Relaxed structures: CaPt3Si

One point defect at a time was put into CaPt3Si: Si vacancy; O interstitial. The perfect cell has 25 atoms. Its lattice was held, and the atoms relaxed.

A neutral Si vacancy in CaPt3Si (I4mm), 25-atom cell, relaxed in r2SCAN:
{"group": "I4", "cell": {"a": 9.058, "c": 10.836}, "sites": [["Ca", "2a", 0, 0, 0.9959], ["Ca", "8c", 0.0993, 0.7006, 0.497], ["Pt", "2a", 0, 0, 0.5606], ["Pt", "4b", 0, 0.5, 0.2529], ["Pt", "8c", 0.0955, 0.1997, 0.7486], ["Pt", "8c", 0.0963, 0.1911, 0.2589], ["Pt", "8c", 0.0991, 0.7038, 0.0744], ["Si", "8c", 0.1058, 0.6998, 0.8647]]}

A neutral Si vacancy in CaPt3Si (I4mm), 25-atom cell, relaxed in PBEsol:
{"group": "I4", "cell": {"a": 8.985, "c": 10.823}, "sites": [["Ca", "2a", 0, 0, 0.9966], ["Ca", "8c", 0.0992, 0.7001, 0.4978], ["Pt", "2a", 0, 0, 0.5576], ["Pt", "4b", 0, 0.5, 0.2516], ["Pt", "8c", 0.0957, 0.199, 0.7462], ["Pt", "8c", 0.0963, 0.191, 0.2589], ["Pt", "8c", 0.0986, 0.7046, 0.076], ["Si", "8c", 0.1049, 0.7005, 0.8658]]}

A neutral O interstitial in CaPt3Si (I4mm), 25-atom cell, relaxed in r2SCAN:
26
Lattice="6.0761 2.0254 -5.4179 2.0254 -6.0761 -5.4179 -6.0761 -2.0254 -5.4179" pbc="T T T"
Pt 1.961 -4.077 -13.549
Pt -0.031 -6.164 -13.393
Pt 2.036 -2.029 -11.681
Pt -2.1 -6.054 -11.642
Ca 3.989 -4.086 -10.851
Ca -0.012 -4.057 -10.82
O 6.063 -3.348 -10.45
Si -2.107 -6.077 -9.405
Si 2.008 -6.069 -9.383
Si 6.044 -2.058 -9.357
Si -2.035 -2.034 -9.397
Si 2.035 -2.005 -9.444
Pt -0.043 -6.07 -8.202
Pt -2.063 -4.057 -8.191
Pt 2.03 -4.028 -8.204
Pt 0.013 -1.989 -8.204
Pt 4.035 -2.036 -8.163
Pt 1.995 0.013 -8.174
Pt -0.024 -3.806 -6.368
Pt 4.003 -0.068 -6.234
Pt 0.002 -0.02 -6.205
Ca -2.068 -1.969 -5.384
Ca 2.001 -2.006 -5.339
Pt -0.042 -2.023 -2.73
Pt 2.003 -0.003 -2.734
Ca 0.013 -0.04 -0.092

A neutral O interstitial in CaPt3Si (I4mm), 25-atom cell, relaxed in PBEsol:
26
Lattice="6.0271 2.009 -5.4116 2.009 -6.0271 -5.4116 -6.0271 -2.009 -5.4116" pbc="T T T"
Pt 1.95 -4.04 -13.52
Pt -0.03 -6.095 -13.376
Pt 2.018 -2.009 -11.679
Pt -2.082 -6.002 -11.641
Ca -0.012 -4.023 -10.814
Ca 3.945 -4.048 -10.846
O 6.013 -3.365 -10.426
Si -2.085 -6.025 -9.403
Si 1.99 -6.023 -9.385
Si -2.021 -2.005 -9.401
Si 2.016 -1.988 -9.442
Si 5.997 -2.024 -9.365
Pt -0.042 -6.016 -8.173
Pt -2.045 -4.015 -8.17
Pt 2.011 -3.996 -8.181
Pt 0.007 -1.981 -8.178
Pt 4.001 -2.017 -8.142
Pt 1.979 0.012 -8.149
Pt -0.022 -3.812 -6.361
Pt 3.969 -0.064 -6.242
Pt 0.002 -0.026 -6.214
Ca -2.051 -1.957 -5.386
Ca 1.985 -1.992 -5.34
Pt -0.041 -2.002 -2.707
Pt 1.987 0.004 -2.718
Ca 0.024 -0.037 -0.086
